Relaxed crystal structures

ZrNb2H6 (Immm), relaxed in r2SCAN:
{"group": "Immm", "cell": {"a": 3.27, "b": 4.626, "c": 9.828}, "sites": [["Zr", "2a", 0, 0, 0], ["Nb", "4i", 0, 0, 0.3297], ["H", "4h", 0, 0.2334, 0.5], ["H", "8l", 0, 0.2579, 0.1703]]}

ZrNb2N2 (R-3m), relaxed in r2SCAN:
{"group": "R-3m", "cell": {"a": 3.134, "c": 22.975}, "sites": [["Zr", "3a", 0, 0, 0], ["Nb", "6c", 0, 0, 0.2204], ["N", "6c", 0, 0, 0.3923]]}

ZrNbBe2 (Amm2), relaxed in r2SCAN:
{"group": "Amm2", "cell": {"a": 3.481, "b": 3.567, "c": 9.526}, "sites": [["Zr", "2a", 0, 0, 0], ["Nb", "2b", 0.5, 0, 0.2936], ["Be", "2a", 0, 0, 0.7233], ["Be", "2b", 0.5, 0, 0.5944]]}
